Relaxed structures: CsPbBr3

In CsPbBr3, a fraction x of the Pb atoms was replaced by Sn. Every composition used one cell of 20 atoms with 4 of these sites, and the atoms and the lattice relaxed.

CsPbBr3 (P4/mbm), relaxed in HSE06 (VASP):
{"group": "P4/mbm", "cell": {"a": 8.269, "c": 6.036}, "sites": [["Br", "2b", 0, 0, 0.5], ["Br", "4g", 0.1898, 0.6898, 0], ["Cs", "2c", 0, 0.5, 0.5], ["Pb", "2a", 0, 0, 0]]}

Cs4SnPb3Br12 (I4/m), relaxed in PBEsol (VASP):
{"group": "I4/m", "cell": {"a": 11.449, "c": 11.862}, "sites": [["Br", "4d", 0, 0.5, 0.25], ["Br", "4e", 0, 0, 0.2474], ["Br", "8h", 0.0598, 0.2474, 0], ["Br", "8h", 0.0648, 0.2499, 0.5], ["Cs", "8f", 0.25, 0.25, 0.25], ["Pb", "2b", 0, 0, 0.5], ["Pb", "4c", 0, 0.5, 0], ["Sn", "2a", 0, 0, 0]]}

Cs4SnPb3Br12 (I4/m), relaxed in r2SCAN (VASP):
{"group": "I4/m", "cell": {"a": 11.602, "c": 11.996}, "sites": [["Br", "4d", 0, 0.5, 0.25], ["Br", "4e", 0, 0, 0.2475], ["Br", "8h", 0.0561, 0.2474, 0], ["Br", "8h", 0.0606, 0.2499, 0.5], ["Cs", "8f", 0.25, 0.25, 0.25], ["Pb", "2b", 0, 0, 0.5], ["Pb", "4c", 0, 0.5, 0], ["Sn", "2a", 0, 0, 0]]}

Cs2SnPbBr6 (P4/m), relaxed in HSE06 (VASP):
{"group": "P4/m", "cell": {"a": 8.234, "c": 5.975}, "sites": [["Br", "1b", 0, 0, 0.5], ["Br", "1d", 0.5, 0.5, 0.5], ["Br", "4j", 0.1941, 0.6994, 0], ["Cs", "2f", 0, 0.5, 0.5], ["Pb", "1c", 0.5, 0.5, 0], ["Sn", "1a", 0, 0, 0]]}

Cs2SnPbBr6 (P4/m), relaxed in r2SCAN (VASP):
{"group": "P4/m", "cell": {"a": 8.187, "c": 5.965}, "sites": [["Br", "1b", 0, 0, 0.5], ["Br", "1d", 0.5, 0.5, 0.5], ["Br", "4j", 0.1927, 0.6982, 0], ["Cs", "2f", 0, 0.5, 0.5], ["Pb", "1c", 0.5, 0.5, 0], ["Sn", "1a", 0, 0, 0]]}

Cs4Sn3PbBr12 (I4/m), relaxed in PBEsol (VASP):
{"group": "I4/m", "cell": {"a": 11.41, "c": 11.727}, "sites": [["Br", "4d", 0, 0.5, 0.25], ["Br", "4e", 0, 0, 0.2474], ["Br", "8h", 0.0518, 0.7499, 0], ["Br", "8h", 0.0567, 0.7473, 0.5], ["Cs", "8f", 0.25, 0.25, 0.25], ["Pb", "2b", 0, 0, 0.5], ["Sn", "2a", 0, 0, 0], ["Sn", "4c", 0, 0.5, 0]]}

Cs4Sn3PbBr12 (I4/m), relaxed in r2SCAN (VASP):
{"group": "I4/m", "cell": {"a": 11.56, "c": 11.852}, "sites": [["Br", "4d", 0, 0.5, 0.25], ["Br", "4e", 0, 0, 0.2474], ["Br", "8h", 0.0477, 0.7499, 0], ["Br", "8h", 0.0518, 0.7473, 0.5], ["Cs", "8f", 0.25, 0.25, 0.25], ["Pb", "2b", 0, 0, 0.5], ["Sn", "2a", 0, 0, 0], ["Sn", "4c", 0, 0.5, 0]]}

CsSnBr3 (P4/mbm), relaxed in PBEsol (VASP):
{"group": "P4/mbm", "cell": {"a": 8.061, "c": 5.821}, "sites": [["Br", "2b", 0, 0, 0.5], ["Br", "4g", 0.2021, 0.7021, 0], ["Cs", "2c", 0, 0.5, 0.5], ["Sn", "2a", 0, 0, 0]]}
